Relaxed structures from a DFT study of Si on Zr's site next to a vacancy of O in ZrO2 (P21/c)

They can include metastable forms and reference structures, such as a clean host or a free molecule. Learned potentials proposed many of the starting structures, and made any amorphous part.

A periodic cell (O191SiZr95), relaxed in r2SCAN:
287
Lattice="12.0494 0 -10.5175 -14.5882 -5.2251 -5.2588 -8.5635 10.4501 -10.5175" pbc="T T T"
Zr -10.202 5.452 -24.772
O -6.617 6.576 -23.79
O -11.293 3.888 -23.546
O -9.442 6.119 -22.861
O -4.279 6.131 -22.874
Zr -12.876 4.992 -22.566
Zr -7.718 5.012 -22.564
Zr -5.489 7.621 -22.136
O -8.908 3.496 -21.851
O -7.06 1.292 -21.152
O -7.065 6.499 -21.156
O -1.911 6.495 -21.152
O -11.738 3.948 -20.914
O -6.58 3.966 -20.917
O -1.438 9.173 -20.898
O -4.724 1.737 -20.226
O -9.886 1.751 -20.212
O -9.882 6.943 -20.237
O -4.733 6.95 -20.228
O 0.423 6.956 -20.221
Zr -13.309 2.825 -19.929
Zr -8.15 2.838 -19.929
Zr -3.004 2.837 -19.93
Zr -3.014 8.06 -19.927
Zr 2.152 8.061 -19.934
Zr -5.918 0.222 -19.513
Zr -16.229 5.425 -19.517
Zr -11.062 5.445 -19.489
Zr -5.928 5.449 -19.504
Zr -0.779 5.452 -19.516
O -14.5 4.326 -19.213
O -4.197 4.346 -19.213
O -9.347 4.351 -19.214
O 0.96 9.563 -19.218
O -7.494 1.34 -18.527
O -2.328 1.347 -18.521
O -12.632 6.597 -18.522
O -7.502 6.573 -18.523
O -2.35 6.569 -18.52
O 2.804 6.584 -18.516
O -7.002 -1.36 -18.302
O -17.327 3.874 -18.288
O -12.171 3.883 -18.283
O -7.024 3.883 -18.285
O -1.864 3.885 -18.287
O -1.874 9.107 -18.281
O -10.311 0.869 -17.6
O -5.167 0.881 -17.589
O 0.022 0.902 -17.602
O -15.467 6.097 -17.621
O -10.332 6.123 -17.589
O -5.172 6.106 -17.589
O -0.023 6.109 -17.599
O 5.122 6.085 -17.569
Zr -8.583 -0.241 -17.327
Zr -3.443 -0.224 -17.304
Zr -18.899 5.004 -17.303
Zr -13.745 4.992 -17.298
Zr -8.619 5.02 -17.296
Zr -3.448 5.003 -17.301
Zr 1.693 5.031 -17.311
Zr -11.511 2.386 -16.876
Zr -6.365 2.393 -16.879
Zr -1.202 2.395 -16.884
Zr -6.367 7.618 -16.879
Zr -1.214 7.62 -16.876
Zr 3.951 7.624 -16.871
Zr -11.574 7.678 -16.835
O -4.625 -1.737 -16.588
O -14.937 3.493 -16.585
O -9.789 3.487 -16.587
O -4.633 3.489 -16.587
O 0.533 3.498 -16.583
O -4.639 8.713 -16.584
O 0.52 8.711 -16.589
O -2.772 -3.952 -15.891
O -13.093 1.262 -15.891
O -7.934 1.257 -15.901
O -2.775 1.269 -15.898
O 2.364 1.269 -15.883
O -13.087 6.464 -15.892
O -7.927 6.49 -15.893
O -2.786 6.492 -15.889
O 2.379 6.475 -15.884
O -7.453 -1.275 -15.671
O -2.3 -1.272 -15.652
O -12.603 3.937 -15.655
O 2.88 3.931 -15.674
O -17.754 3.966 -15.658
O -7.462 3.953 -15.652
O -2.299 3.955 -15.662
O -7.466 9.174 -15.659
O -2.308 9.172 -15.66
O -5.6 -3.497 -14.967
O -0.44 -3.488 -14.971
O -15.912 1.742 -14.962
O -10.756 1.718 -14.971
O -5.613 1.739 -14.954
O -0.454 1.731 -14.967
O 4.727 1.689 -15.041
O -10.73 6.911 -14.981
O -0.45 6.95 -14.968
O -15.885 6.974 -15.017
O -5.611 6.962 -14.955
Zr -9.031 -2.398 -14.686
Zr -3.88 -2.395 -14.671
Zr 1.282 -2.391 -14.675
Zr -19.329 2.847 -14.669
Zr -14.185 2.83 -14.667
Zr -9.031 2.823 -14.675
Zr -3.88 2.831 -14.675
Zr 1.255 2.823 -14.663
Zr 6.49 2.762 -14.701
Zr -9.04 8.053 -14.67
Zr -3.886 8.052 -14.668
Zr -11.961 0.217 -14.255
Zr -6.796 0.213 -14.258
Zr -1.648 0.216 -14.25
Zr 3.523 0.211 -14.253
Zr -11.938 5.438 -14.254
Zr -17.078 5.468 -14.263
Zr -6.795 5.441 -14.249
Zr -1.647 5.445 -14.249
Zr 3.543 5.447 -14.235
O -10.233 -0.889 -13.966
O -5.065 -0.874 -13.965
O 0.085 -0.884 -13.962
O 0.081 4.343 -13.959
O 5.251 4.334 -13.995
O -20.519 4.36 -13.963
O -15.362 4.359 -13.964
O -5.063 4.352 -13.962
O -5.059 9.581 -13.965
O -10.22 4.322 -13.943
O -3.214 -3.881 -13.263
O -13.52 1.346 -13.262
O -8.37 1.337 -13.265
O -3.222 1.338 -13.272
O 1.934 1.342 -13.266
O -13.504 6.581 -13.268
O -8.368 6.562 -13.259
O -3.221 6.563 -13.258
O 1.943 6.569 -13.256
O 7.074 1.331 -13.225
O -7.896 -1.354 -13.05
O -13.052 -1.347 -13.036
O -2.742 -1.341 -13.009
O 2.415 -1.339 -13.032
O -18.185 3.9 -13.031
O -13.041 3.881 -13.021
O -7.886 3.871 -13.021
O -2.74 3.876 -13.032
O 2.414 3.879 -13.042
O -7.867 9.103 -13.024
O -6.033 -4.35 -12.36
O -0.883 0.885 -12.352
O 4.269 0.895 -12.362
O -16.335 0.904 -12.339
O -11.193 0.883 -12.341
O -6.058 0.859 -12.32
O 9.43 0.882 -12.339
O -11.185 6.101 -12.335
O -6.044 6.093 -12.321
O -0.888 6.104 -12.335
Zr -9.483 -0.231 -12.072
Zr -14.632 -0.229 -12.038
Zr -4.322 -0.226 -12.035
Zr 0.836 -0.218 -12.047
Zr 5.992 -0.219 -12.032
Zr -14.614 5.012 -12.047
Zr -9.462 5.007 -12.043
Zr -4.315 5.001 -12.041
Zr 0.836 5.002 -12.045
Zr -7.237 -2.858 -11.646
Zr -2.071 -2.836 -11.617
Zr -17.532 2.406 -11.622
Zr -12.378 2.393 -11.616
Zr -7.224 2.393 -11.62
Zr -2.084 2.381 -11.627
Zr 3.074 2.391 -11.626
Zr 8.237 2.38 -11.624
Zr -12.378 7.621 -11.617
Zr -7.224 7.62 -11.618
Zr -2.077 7.614 -11.614
O -10.664 -1.739 -11.337
O -5.513 -1.747 -11.343
O -0.366 -1.715 -11.317
O 4.786 -1.719 -11.314
O -15.805 3.51 -11.325
O -10.647 3.495 -11.305
O -5.505 3.471 -11.343
O -0.356 3.489 -11.332
O 4.803 3.489 -11.338
O -10.652 8.715 -11.325
O -5.491 8.711 -11.335
O -3.658 1.26 -10.659
O -8.816 -3.958 -10.638
O -3.653 -3.969 -10.638
O -13.941 1.272 -10.628
O -8.823 1.265 -10.633
O 1.501 1.269 -10.641
O 6.654 1.263 -10.621
O -8.799 6.49 -10.63
O -3.654 6.493 -10.627
O -13.463 -1.264 -10.404
O -8.345 -1.276 -10.437
O 1.968 -1.267 -10.399
O -8.316 3.949 -10.389
O -13.473 3.957 -10.398
O -3.172 3.955 -10.401
O 1.975 3.952 -10.406
O -8.322 9.183 -10.4
O -3.202 -1.287 -10.335
O -6.452 -3.581 -9.777
O -11.63 -3.482 -9.696
O -11.597 1.729 -9.696
O -6.469 1.694 -9.655
O -1.315 1.703 -9.727
O 3.833 1.723 -9.717
O -6.481 6.984 -9.687
Zr -4.749 -2.467 -9.451
Zr -15.056 -2.396 -9.426
Zr -9.916 -2.405 -9.424
Zr 0.387 -2.382 -9.405
Zr 0.391 2.829 -9.42
Zr -9.894 2.853 -9.41
Zr -4.737 2.856 -9.396
Zr -7.71 0.197 -9.082
Zr -12.811 0.22 -8.991
Zr 2.633 0.221 -8.993
Zr 7.794 0.214 -8.994
Zr -2.551 0.266 -8.956
Zr -2.519 5.447 -8.98
Zr -7.658 5.46 -8.986
O -6.137 -1.101 -8.745
O -16.239 -0.876 -8.696
O -0.851 -0.931 -8.656
O 4.356 -0.886 -8.691
O -11.05 -0.846 -8.707
O -11.096 4.35 -8.704
O -0.792 4.345 -8.702
O -5.934 4.377 -8.715
O -3.965 1.491 -8.073
O -9.23 -3.877 -8.007
O 1.056 1.338 -8.015
O 6.213 1.336 -8.007
O -4.094 6.594 -7.995
O -9.026 1.356 -7.927
O -13.896 -1.332 -7.765
O -8.745 -1.332 -7.769
O 1.532 -1.341 -7.774
O -8.781 3.912 -7.768
O -3.607 3.954 -7.756
O -3.993 -1.225 -7.643
Si -5.61 -0.567 -7.192
O -12.052 -4.342 -7.074
O -1.74 0.879 -7.077
O 3.388 0.879 -7.078
Zr -10.326 -0.228 -6.772
Zr -0.047 -0.228 -6.779
Zr 5.108 -0.226 -6.784
Zr -5.172 5.019 -6.782
Zr -13.253 -2.834 -6.365
Zr -8.09 -2.847 -6.383
Zr -2.984 2.354 -6.353
Zr 2.194 2.392 -6.369
Zr -8.139 2.496 -6.293
O -6.261 -1.764 -6.187
O -6.336 3.396 -6.159
O -11.514 -1.725 -6.076
O -1.253 -1.727 -6.058
O -1.227 3.504 -6.064
O -9.663 -3.949 -5.387
O 0.651 1.264 -5.378
O -4.424 1.347 -5.252
O -9.176 -1.273 -5.15
O -4.058 3.995 -5.148
O -3.926 -1.405 -4.959
O -2.097 1.676 -4.459
Zr -5.573 -2.365 -4.148
Zr -3.388 0.213 -3.755
Zr 1.766 0.215 -3.731
O -6.811 -0.89 -3.449
O -1.627 -0.888 -3.423
O 0.215 1.347 -2.737
O -4.503 -1.331 -2.454
Zr -0.901 -0.22 -1.533

A periodic cell (O191SiZr95, charge -1, net moment 1 μB), relaxed in r2SCAN:
287
Lattice="12.0494 0 -10.5175 -14.5882 -5.2251 -5.2588 -8.5635 10.4501 -10.5175" pbc="T T T"
Zr -10.204 5.448 -24.768
O -6.623 6.575 -23.783
O -11.295 3.886 -23.542
O -9.452 6.1 -22.852
O -4.286 6.121 -22.865
Zr -7.722 5.012 -22.563
Zr -12.868 5.008 -22.549
Zr -5.486 7.621 -22.134
O -8.905 3.485 -21.858
O -7.065 1.293 -21.153
O -7.057 6.495 -21.155
O -1.909 6.497 -21.15
O -11.737 3.963 -20.915
O -6.583 3.965 -20.915
O -1.433 9.182 -20.895
O -4.727 1.737 -20.227
O -9.895 1.758 -20.209
O -9.885 6.968 -20.232
O -4.731 6.954 -20.22
O 0.42 6.963 -20.216
Zr -13.308 2.832 -19.925
Zr -8.157 2.841 -19.929
Zr -3.006 2.838 -19.934
Zr -3.009 8.061 -19.923
Zr 2.149 8.064 -19.927
Zr -5.924 0.223 -19.516
Zr -16.216 5.449 -19.506
Zr -5.928 5.449 -19.503
Zr -11.076 5.466 -19.491
Zr -0.772 5.452 -19.51
O -14.503 4.338 -19.218
O -4.196 4.346 -19.213
O -9.347 4.363 -19.226
O 0.959 9.572 -19.199
O -7.497 1.344 -18.527
O -2.337 1.348 -18.526
O -12.696 6.537 -18.516
O -7.498 6.574 -18.522
O -2.344 6.57 -18.517
O 2.807 6.577 -18.518
O -7.005 -1.358 -18.295
O -17.325 3.872 -18.286
O -12.171 3.873 -18.288
O -7.026 3.884 -18.285
O -1.863 3.884 -18.288
O -1.861 9.108 -18.275
O -10.319 0.864 -17.598
O -5.167 0.885 -17.595
O 0.002 0.886 -17.6
O -15.482 6.101 -17.589
O -10.34 6.116 -17.596
O -5.166 6.103 -17.589
O -0.015 6.104 -17.591
O 5.117 6.075 -17.563
Zr -8.588 -0.235 -17.322
Zr -3.445 -0.224 -17.312
Zr -18.906 4.991 -17.305
Zr -13.739 5.008 -17.296
Zr -8.621 5.024 -17.303
Zr -3.444 5.003 -17.3
Zr 1.712 5.013 -17.309
Zr -11.512 2.386 -16.883
Zr -6.365 2.393 -16.88
Zr -1.202 2.392 -16.885
Zr -6.357 7.619 -16.875
Zr -1.202 7.619 -16.871
Zr 3.951 7.621 -16.873
Zr -11.566 7.701 -16.892
O -4.635 -1.727 -16.581
O -14.937 3.485 -16.591
O -9.786 3.484 -16.596
O -4.634 3.491 -16.585
O 0.533 3.491 -16.594
O -4.621 8.709 -16.584
O 0.527 8.715 -16.585
O -2.781 -3.954 -15.893
O -13.093 1.266 -15.896
O -7.933 1.259 -15.903
O -2.776 1.269 -15.901
O 2.372 1.258 -15.903
O -13.108 6.491 -15.896
O -7.92 6.486 -15.894
O -2.778 6.49 -15.888
O 2.378 6.476 -15.888
O -7.456 -1.273 -15.662
O -2.3 -1.269 -15.671
O 2.886 3.921 -15.685
O -17.758 3.96 -15.658
O -12.604 3.953 -15.661
O -7.461 3.951 -15.653
O -2.299 3.953 -15.661
O -7.444 9.173 -15.655
O -2.296 9.181 -15.653
O -5.597 -3.504 -14.965
O -0.458 -3.481 -14.962
O -15.916 1.742 -14.96
O -10.761 1.725 -14.972
O -5.604 1.726 -14.962
O -0.449 1.737 -14.971
O 4.716 1.7 -15.016
O -10.723 6.916 -14.973
O -15.897 6.962 -15.001
O -5.599 6.955 -14.953
O -0.449 6.957 -14.959
Zr -9.026 -2.398 -14.674
Zr -3.875 -2.393 -14.679
Zr 1.268 -2.392 -14.669
Zr -19.333 2.84 -14.669
Zr -14.186 2.835 -14.674
Zr -9.035 2.829 -14.677
Zr -3.878 2.831 -14.673
Zr 1.273 2.825 -14.679
Zr 6.481 2.774 -14.692
Zr -9.042 8.051 -14.68
Zr -3.873 8.054 -14.668
Zr -11.964 0.218 -14.259
Zr -6.799 0.216 -14.251
Zr -1.643 0.218 -14.259
Zr 3.518 0.206 -14.252
Zr -17.085 5.461 -14.255
Zr -11.938 5.461 -14.266
Zr -6.793 5.442 -14.249
Zr -1.642 5.441 -14.246
Zr 3.537 5.437 -14.248
O -10.229 -0.881 -13.971
O 0.092 -0.87 -13.975
O -10.223 4.33 -13.95
O -5.066 4.343 -13.958
O 0.093 4.346 -13.97
O -20.518 4.363 -13.969
O -15.368 4.355 -13.961
O 5.257 4.352 -13.998
O -5.063 9.571 -13.962
O -5.086 -0.904 -13.938
O -3.218 -3.88 -13.257
O -13.524 1.35 -13.269
O -8.373 1.34 -13.275
O -3.219 1.337 -13.274
O 1.937 1.342 -13.275
O -13.511 6.586 -13.267
O -8.365 6.561 -13.261
O -3.217 6.561 -13.258
O 1.941 6.564 -13.262
O 7.065 1.331 -13.215
O -2.734 -1.344 -13.054
O -13.05 -1.34 -13.038
O -7.896 -1.348 -13.034
O 2.414 -1.342 -13.03
O -18.192 3.894 -13.029
O -13.045 3.885 -13.026
O -7.89 3.873 -13.024
O -2.738 3.875 -13.031
O 2.422 3.877 -13.047
O -7.876 9.101 -13.022
O -0.886 0.874 -12.351
O -6.024 -4.326 -12.321
O -16.342 0.899 -12.338
O -11.201 0.882 -12.344
O -6.055 0.88 -12.327
O 4.26 0.884 -12.346
O 9.428 0.889 -12.347
O -11.191 6.109 -12.333
O -6.044 6.091 -12.32
O -0.886 6.096 -12.333
Zr -9.486 -0.225 -12.072
Zr 0.843 5.001 -12.051
Zr -14.634 -0.23 -12.045
Zr -4.31 -0.216 -12.044
Zr 0.839 -0.217 -12.046
Zr 5.99 -0.217 -12.027
Zr -14.613 5.013 -12.049
Zr -9.468 5.009 -12.047
Zr -4.315 4.995 -12.037
Zr -7.218 -2.828 -11.601
Zr -2.075 -2.821 -11.622
Zr -17.536 2.402 -11.622
Zr -12.386 2.396 -11.624
Zr -7.225 2.4 -11.62
Zr -2.076 2.377 -11.613
Zr 3.077 2.392 -11.625
Zr 8.231 2.379 -11.62
Zr -12.382 7.624 -11.617
Zr -7.232 7.616 -11.619
Zr -2.074 7.613 -11.615
O -0.337 -1.742 -11.35
O -10.662 -1.739 -11.339
O 4.795 -1.728 -11.311
O -15.807 3.508 -11.327
O -10.659 3.499 -11.321
O -5.504 3.474 -11.336
O -0.346 3.487 -11.345
O 4.81 3.483 -11.341
O -10.66 8.724 -11.317
O -5.496 8.7 -11.334
O -5.549 -1.66 -11.241
O -8.839 1.28 -10.66
O -3.666 1.269 -10.653
O -8.799 -3.955 -10.629
O -3.661 -3.935 -10.618
O -13.953 1.273 -10.636
O 1.507 1.268 -10.643
O 6.653 1.267 -10.61
O -8.806 6.494 -10.632
O -3.657 6.491 -10.627
O -3.174 -1.258 -10.461
O -13.467 -1.265 -10.411
O -8.351 -1.278 -10.425
O 1.984 -1.266 -10.402
O -13.476 3.96 -10.399
O -8.326 3.959 -10.397
O -3.171 3.954 -10.399
O 1.98 3.955 -10.413
O -8.327 9.183 -10.397
O -11.632 -3.488 -9.697
O -6.48 -3.47 -9.678
O -11.619 1.739 -9.701
O -1.31 1.725 -9.729
O 3.835 1.731 -9.709
O -6.487 6.982 -9.684
O -6.5 1.727 -9.643
Zr -15.06 -2.4 -9.435
Zr -9.92 -2.411 -9.42
Zr -4.704 -2.376 -9.379
Zr 0.4 -2.379 -9.411
Zr -9.901 2.848 -9.42
Zr -4.73 2.832 -9.389
Zr 0.386 2.823 -9.425
Zr -7.73 0.201 -9.084
Zr -12.819 0.22 -9
Zr 2.642 0.22 -8.99
Zr 7.795 0.222 -8.978
Zr -7.656 5.449 -8.987
Zr -2.522 5.443 -8.982
Zr -2.554 0.206 -8.95
O -16.248 -0.882 -8.699
O -11.073 -0.854 -8.717
O -0.739 -0.852 -8.721
O 4.374 -0.876 -8.693
O -11.09 4.354 -8.705
O -5.928 4.376 -8.716
O -0.787 4.354 -8.709
O -5.995 -0.874 -8.535
O -3.97 1.455 -8.062
O -9.253 -3.898 -8.003
O 1.082 1.349 -8.013
O 6.224 1.343 -7.993
O -9.132 1.355 -7.984
O -4.098 6.587 -7.995
O -3.457 -1.448 -7.915
O -8.78 -1.368 -7.785
O -13.906 -1.337 -7.775
O 1.571 -1.346 -7.768
O -8.767 3.888 -7.773
O -3.607 3.937 -7.757
O -12.062 -4.355 -7.068
O -1.722 0.872 -7.08
O 3.401 0.878 -7.071
Si -6.033 -0.24 -6.934
Zr -10.338 -0.234 -6.785
Zr -0.029 -0.225 -6.79
Zr 5.123 -0.22 -6.778
Zr -5.175 5.007 -6.782
Zr -8.137 -2.868 -6.365
Zr -13.259 -2.837 -6.371
Zr -2.978 2.336 -6.364
Zr 2.199 2.393 -6.373
Zr -8.108 2.415 -6.344
O -6.335 3.382 -6.161
O -11.523 -1.74 -6.086
O -1.204 -1.743 -6.076
O -6.439 -1.642 -6.086
O -1.229 3.5 -6.073
O -9.689 -3.961 -5.374
O 0.655 1.264 -5.383
O -4.421 1.375 -5.225
O -9.207 -1.278 -5.144
O -4.06 4.002 -5.148
O -3.951 -1.389 -5.008
O -2.089 1.661 -4.47
Zr -5.579 -2.357 -4.158
Zr -3.396 0.21 -3.764
Zr 1.764 0.211 -3.733
O -6.819 -0.889 -3.424
O -1.636 -0.891 -3.429
O 0.211 1.344 -2.742
O -4.501 -1.331 -2.467
Zr -0.907 -0.221 -1.538
